Relaxed surfaces of Ru3O17Ba12 (Immm)

Miller indices refer to the conventional cell with roughly a = 11.9 Å, b = 4.0 Å, c = 24.4 Å. A slab's termination, or an adsorbate's site, needn't be the most stable one. Unless it was free, the lattice is the bulk crystal's, which may come from another functional.

A (001) slab (12 Ba, 17 O and 3 Ru atoms, net moment 0.1 μB), relaxed in RPBE with the first 12 atoms held:
32
Lattice="4.0577 0 0 0 12.0729 0 0 0 25.5456" pbc="T T F"
O 0 0 12.038
Ba 2.029 2.094 12.041
Ba 2.029 6.036 11.996
Ba 2.029 9.979 12.041
O 0 4.004 12.189
O 0 8.069 12.189
Ba 0 0 14.876
O 2.029 2.007 14.855
Ba 0 4.035 14.871
O 2.029 6.036 14.944
Ba 0 8.038 14.871
O 2.029 10.066 14.855
O 0 3.985 7.917
O 0 8.088 7.917
O 0 0 8.063
Ba 2.029 2.149 8.05
Ba 2.029 6.036 8.092
Ba 2.029 9.924 8.05
Ru 0 0 10.026
O 0 1.977 10.029
Ru 0 4.018 10.037
O 2.029 4.015 10.016
O 0 6.036 10.021
Ru 0 8.055 10.037
O 2.029 8.058 10.016
O 0 10.096 10.029
O 0 0 17.433
O 0 4 17.473
O 0 8.073 17.473
Ba 2.029 2.022 17.558
Ba 2.029 6.036 17.572
Ba 2.029 10.051 17.558

A (001) slab (12 Ba, 17 O and 3 Ru atoms, net moment 0.1 μB), relaxed in RPBE with the first 20 atoms held:
32
Lattice="4.0577 0 0 0 12.0729 0 0 0 25.5456" pbc="T T F"
O 0 3.985 6.667
O 0 8.088 6.667
O 0 0 6.813
Ba 2.029 2.149 6.8
Ba 2.029 6.036 6.842
Ba 2.029 9.924 6.8
Ru 0 0 8.776
O 0 1.977 8.779
Ru 0 4.018 8.787
O 2.029 4.015 8.766
O 0 6.036 8.771
Ru 0 8.055 8.787
O 2.029 8.058 8.766
O 0 10.096 8.779
Ba 2.029 6.036 10.746
O 0 0 10.788
Ba 2.029 2.094 10.791
Ba 2.029 9.979 10.791
O 0 4.004 10.939
O 0 8.069 10.939
Ba 0 0 13.651
O 2.029 2.007 13.72
Ba 0 4.045 13.663
Ba 0 8.028 13.663
O 2.029 10.066 13.72
O 2.029 6.036 13.794
O 0 0 16.199
O 0 4.011 16.246
O 0 8.062 16.246
Ba 2.029 2.018 16.351
Ba 2.029 6.036 16.387
Ba 2.029 10.055 16.351

A (001) slab with H added as an adsorbate (24 Ba, 1 H, 34 O and 6 Ru atoms, net moment 1.1 μB), relaxed in RPBE with the first 24 atoms held:
65
Lattice="8.1155 0 0 0 12.0729 0 0 0 25.5456" pbc="T T F"
Ba 2.029 2.022 6.738
Ba 6.087 2.022 6.738
Ba 2.029 6.036 6.724
Ba 6.087 6.036 6.724
Ba 2.029 10.051 6.738
Ba 6.087 10.051 6.738
O 0 4 6.823
O 4.058 4 6.823
O 0 8.073 6.823
O 4.058 8.073 6.823
O 0 0 6.862
O 4.058 0 6.862
Ba 0 0 9.42
Ba 4.058 0 9.42
O 2.029 2.007 9.44
O 6.087 2.007 9.44
Ba 0 4.035 9.424
Ba 4.058 4.035 9.424
O 2.029 6.036 9.352
O 6.087 6.036 9.352
Ba 0 8.038 9.424
Ba 4.058 8.038 9.424
O 2.029 10.066 9.44
O 6.087 10.066 9.44
O 0 3.998 12.088
O 4.058 4.005 12.147
O 0 8.028 12.147
O 4.058 8.058 12.138
O 0 0.029 12.293
O 4.058 0.001 12.296
Ba 2.057 2.066 12.3
Ba 6.059 2.066 12.3
Ba 2.057 6.063 12.348
Ba 6.059 6.063 12.348
Ba 2.026 9.979 12.299
Ba 6.089 9.979 12.299
Ru 0 4.023 14.108
Ru 0 0.015 14.306
O 4.058 1.977 14.301
Ru 4.058 4.012 14.306
O 4.058 6.03 14.315
Ru 0 8.037 14.298
O 2.026 8.053 14.32
Ru 4.058 8.056 14.299
O 6.09 8.053 14.32
O 0 10.1 14.284
O 4.058 10.095 14.317
Ru 4.058 12.068 14.313
O 0 1.994 14.357
O 2.007 4.019 14.424
O 6.108 4.019 14.424
O 0 6.02 14.405
O 4.058 0.035 16.291
Ba 2.079 2.091 16.312
Ba 6.036 2.091 16.312
Ba 2.087 6.077 16.265
Ba 6.029 6.077 16.265
Ba 2.01 9.928 16.273
Ba 6.105 9.928 16.273
O 0 12.054 16.274
O 4.058 3.969 16.444
O 0 8.099 16.426
O 4.058 8.054 16.436
O 0 3.9 17.319
H 0 4.008 18.285

A (001) slab with H added as an adsorbate (24 Ba, 1 H, 34 O and 6 Ru atoms, net moment 0.9 μB), relaxed in RPBE with the first 24 atoms held:
65
Lattice="8.1155 0 0 0 12.0729 0 0 0 25.5456" pbc="T T F"
Ba 2.029 2.022 6.738
Ba 6.087 2.022 6.738
Ba 2.029 6.036 6.724
Ba 6.087 6.036 6.724
Ba 2.029 10.051 6.738
Ba 6.087 10.051 6.738
O 0 4 6.823
O 4.058 4 6.823
O 0 8.073 6.823
O 4.058 8.073 6.823
O 0 0 6.862
O 4.058 0 6.862
Ba 0 0 9.42
Ba 4.058 0 9.42
O 2.029 2.007 9.44
O 6.087 2.007 9.44
Ba 0 4.035 9.424
Ba 4.058 4.035 9.424
O 2.029 6.036 9.352
O 6.087 6.036 9.352
Ba 0 8.038 9.424
Ba 4.058 8.038 9.424
O 2.029 10.066 9.44
O 6.087 10.066 9.44
O 0.002 3.984 12.144
O 4.054 4.004 12.136
O 0.002 8.089 12.144
O 4.054 8.069 12.136
O 8.091 0 12.248
O 4.046 0 12.293
Ba 2.026 2.066 12.28
Ba 6.094 2.068 12.274
Ba 2.021 6.036 12.326
Ba 6.097 6.036 12.327
Ba 2.026 10.007 12.28
Ba 6.094 10.005 12.274
Ru 0 0 14.268
Ru 4.08 0 14.305
O 4.064 1.98 14.296
Ru 0.006 3.989 14.286
O 2.03 4.01 14.305
Ru 4.056 4.023 14.264
O 6.09 4.019 14.297
O 0.007 6.036 14.297
O 4.056 6.036 14.288
Ru 4.056 8.05 14.264
Ru 0.006 8.084 14.286
O 2.03 8.063 14.305
O 6.09 8.054 14.297
O 4.064 10.093 14.296
O 0.001 1.939 14.354
O 0.001 10.134 14.354
Ba 2.021 6.036 16.218
Ba 6.107 6.036 16.215
O 4.163 0 16.271
Ba 2.071 2.179 16.286
Ba 6.014 2.231 16.256
Ba 6.014 9.842 16.256
Ba 2.071 9.894 16.286
O 0.006 3.989 16.408
O 4.074 3.996 16.415
O 0.006 8.084 16.408
O 4.074 8.077 16.415
O 0.297 0 16.676
H 7.71 0 17.348

A (001) slab (24 Ba, 34 O and 6 Ru atoms, net moment 0.1 μB), relaxed in RPBE with the first 24 atoms held:
64
Lattice="8.1155 0 0 0 12.0729 0 0 0 25.5456" pbc="T T F"
Ba 2.029 2.022 6.738
Ba 6.087 2.022 6.738
Ba 2.029 6.036 6.724
Ba 6.087 6.036 6.724
Ba 2.029 10.051 6.738
Ba 6.087 10.051 6.738
O 0 4 6.823
O 4.058 4 6.823
O 0 8.073 6.823
O 4.058 8.073 6.823
O 0 0 6.862
O 4.058 0 6.862
Ba 0 0 9.42
Ba 4.058 0 9.42
O 2.029 2.007 9.44
O 6.087 2.007 9.44
Ba 0 4.035 9.424
Ba 4.058 4.035 9.424
O 2.029 6.036 9.352
O 6.087 6.036 9.352
Ba 0 8.038 9.424
Ba 4.058 8.038 9.424
O 2.029 10.066 9.44
O 6.087 10.066 9.44
O 0 4.004 12.144
O 4.058 4.003 12.144
O 0 8.06 12.144
O 4.058 8.061 12.144
Ba 2.029 2.089 12.283
Ba 6.087 2.089 12.283
Ba 2.029 6.034 12.334
Ba 6.086 6.034 12.334
Ba 2.029 9.981 12.282
Ba 6.087 9.981 12.282
O 0 12.071 12.292
O 4.058 12.07 12.292
O 0 1.974 14.297
O 4.058 1.974 14.297
Ru 0 4.014 14.291
O 2.029 4.013 14.313
Ru 4.058 4.014 14.291
O 6.086 4.013 14.313
O 0 6.034 14.31
O 4.058 6.034 14.311
Ru 0 8.053 14.292
O 2.029 8.057 14.31
Ru 4.058 8.053 14.292
O 6.087 8.057 14.31
O 0 10.094 14.296
O 4.058 10.094 14.295
Ru 0 12.071 14.304
Ru 4.058 12.07 14.304
Ba 2.029 6.034 16.237
Ba 6.087 6.034 16.237
Ba 2.029 2.149 16.28
Ba 6.087 2.149 16.28
Ba 2.029 9.922 16.278
Ba 6.087 9.922 16.278
O 0 12.07 16.266
O 4.058 12.069 16.266
O 0 3.98 16.412
O 4.058 3.981 16.412
O 0 8.088 16.41
O 4.058 8.088 16.41

A (001) slab with CO added as an adsorbate (24 Ba, 1 C, 35 O and 6 Ru atoms, net moment 0.1 μB), relaxed in RPBE with the first 40 atoms held:
66
Lattice="8.1155 0 0 0 12.0729 0 0 0 25.5456" pbc="T T F"
O 0 3.985 6.667
O 4.058 3.985 6.667
O 0 8.088 6.667
O 4.058 8.088 6.667
O 0 0 6.813
O 4.058 0 6.813
Ba 2.029 2.149 6.8
Ba 6.087 2.149 6.8
Ba 2.029 6.036 6.842
Ba 6.087 6.036 6.842
Ba 2.029 9.924 6.8
Ba 6.087 9.924 6.8
Ru 0 0 8.776
Ru 4.058 0 8.776
O 0 1.977 8.779
O 4.058 1.977 8.779
Ru 0 4.018 8.787
O 2.029 4.015 8.766
Ru 4.058 4.018 8.787
O 6.087 4.015 8.766
O 0 6.036 8.771
O 4.058 6.036 8.771
Ru 0 8.055 8.787
O 2.029 8.058 8.766
Ru 4.058 8.055 8.787
O 6.087 8.058 8.766
O 0 10.096 8.779
O 4.058 10.096 8.779
Ba 2.029 6.036 10.746
Ba 6.087 6.036 10.746
O 0 0 10.788
O 4.058 0 10.788
Ba 2.029 2.094 10.791
Ba 6.087 2.094 10.791
Ba 2.029 9.979 10.791
Ba 6.087 9.979 10.791
O 0 4.004 10.939
O 4.058 4.004 10.939
O 0 8.069 10.939
O 4.058 8.069 10.939
Ba 4.062 4.036 13.591
Ba 0.005 4.05 13.632
Ba 4.012 0.024 13.653
Ba 8.071 0.003 13.656
O 2.025 2.041 13.705
O 6.021 1.987 13.691
O 2.086 6.053 13.726
Ba 0.023 8.032 13.66
Ba 4.086 7.979 13.665
O 6.119 10.029 13.712
O 1.976 10.115 13.725
O 6.081 5.993 13.793
O 8.101 0.207 16.23
O 4.076 4.024 16.247
O 0.145 4.169 16.187
O 3.932 8.283 16.225
O 4.196 11.963 16.203
O 8.114 7.942 16.273
Ba 1.764 2.128 16.446
Ba 5.994 9.938 16.354
Ba 2.081 10.128 16.356
Ba 6.016 1.775 16.466
Ba 6.366 5.921 16.499
Ba 2.023 6.185 16.457
C 3.92 4.038 17.617
O 5.017 3.912 18.26

A (001) slab with CO added as an adsorbate (24 Ba, 1 C, 35 O and 6 Ru atoms, net moment 0.1 μB), relaxed in RPBE with the first 40 atoms held:
66
Lattice="8.1155 0 0 0 12.0729 0 0 0 25.5456" pbc="T T F"
O 0 3.985 6.667
O 4.058 3.985 6.667
O 0 8.088 6.667
O 4.058 8.088 6.667
O 0 0 6.813
O 4.058 0 6.813
Ba 2.029 2.149 6.8
Ba 6.087 2.149 6.8
Ba 2.029 6.036 6.842
Ba 6.087 6.036 6.842
Ba 2.029 9.924 6.8
Ba 6.087 9.924 6.8
Ru 0 0 8.776
Ru 4.058 0 8.776
O 0 1.977 8.779
O 4.058 1.977 8.779
Ru 0 4.018 8.787
O 2.029 4.015 8.766
Ru 4.058 4.018 8.787
O 6.087 4.015 8.766
O 0 6.036 8.771
O 4.058 6.036 8.771
Ru 0 8.055 8.787
O 2.029 8.058 8.766
Ru 4.058 8.055 8.787
O 6.087 8.058 8.766
O 0 10.096 8.779
O 4.058 10.096 8.779
Ba 2.029 6.036 10.746
Ba 6.087 6.036 10.746
O 0 0 10.788
O 4.058 0 10.788
Ba 2.029 2.094 10.791
Ba 6.087 2.094 10.791
Ba 2.029 9.979 10.791
Ba 6.087 9.979 10.791
O 0 4.004 10.939
O 4.058 4.004 10.939
O 0 8.069 10.939
O 4.058 8.069 10.939
Ba 4.042 8.021 13.632
Ba 8.108 8.027 13.59
O 6.159 10.092 13.647
Ba 0.037 12.026 13.65
Ba 4.094 12.069 13.644
O 2.085 1.96 13.709
O 6.05 2.046 13.727
Ba 4.018 4.036 13.669
Ba 8.072 4.074 13.659
O 2.031 10.02 13.708
O 1.967 6.018 13.775
O 6.087 6.071 13.788
O 8.023 0.206 16.188
O 0.135 3.873 16.244
O 0.012 8.066 16.246
O 4.221 8.233 16.181
O 4.047 11.948 16.23
O 4.041 4.218 16.279
Ba 1.972 1.878 16.352
Ba 6.178 2.095 16.355
Ba 6.082 10.203 16.429
Ba 1.938 5.769 16.499
Ba 5.803 6.159 16.472
Ba 2.303 9.949 16.469
C 7.984 8.085 17.618
O 0.968 7.949 18.253

A (001) slab (24 Ba, 34 O and 6 Ru atoms, net moment 0.1 μB), relaxed in RPBE with the first 40 atoms held:
64
Lattice="8.1155 0 0 0 12.0729 0 0 0 25.5456" pbc="T T F"
O 0 3.985 6.667
O 4.058 3.985 6.667
O 0 8.088 6.667
O 4.058 8.088 6.667
O 0 0 6.813
O 4.058 0 6.813
Ba 2.029 2.149 6.8
Ba 6.087 2.149 6.8
Ba 2.029 6.036 6.842
Ba 6.087 6.036 6.842
Ba 2.029 9.924 6.8
Ba 6.087 9.924 6.8
Ru 0 0 8.776
Ru 4.058 0 8.776
O 0 1.977 8.779
O 4.058 1.977 8.779
Ru 0 4.018 8.787
O 2.029 4.015 8.766
Ru 4.058 4.018 8.787
O 6.087 4.015 8.766
O 0 6.036 8.771
O 4.058 6.036 8.771
Ru 0 8.055 8.787
O 2.029 8.058 8.766
Ru 4.058 8.055 8.787
O 6.087 8.058 8.766
O 0 10.096 8.779
O 4.058 10.096 8.779
Ba 2.029 6.036 10.746
Ba 6.087 6.036 10.746
O 0 0 10.788
O 4.058 0 10.788
Ba 2.029 2.094 10.791
Ba 6.087 2.094 10.791
Ba 2.029 9.979 10.791
Ba 6.087 9.979 10.791
O 0 4.004 10.939
O 4.058 4.004 10.939
O 0 8.069 10.939
O 4.058 8.069 10.939
Ba 0.021 12.05 13.645
Ba 4.079 12.05 13.645
O 2.041 2.005 13.706
O 6.098 2.006 13.706
Ba 4.051 4.024 13.657
Ba 8.108 4.024 13.657
Ba 4.046 8.003 13.659
Ba 8.103 8.003 13.659
O 2.034 10.07 13.708
O 6.092 10.071 13.707
O 2.016 6.035 13.778
O 6.074 6.034 13.779
O 0.022 0.2 16.196
O 4.08 0.199 16.195
O 4.019 4.209 16.245
O 8.077 4.21 16.245
O 0.015 8.258 16.238
O 4.073 8.258 16.238
Ba 2.075 1.938 16.345
Ba 6.132 1.938 16.345
Ba 1.984 5.951 16.387
Ba 6.042 5.951 16.387
Ba 2.032 9.979 16.35
Ba 6.09 9.98 16.35
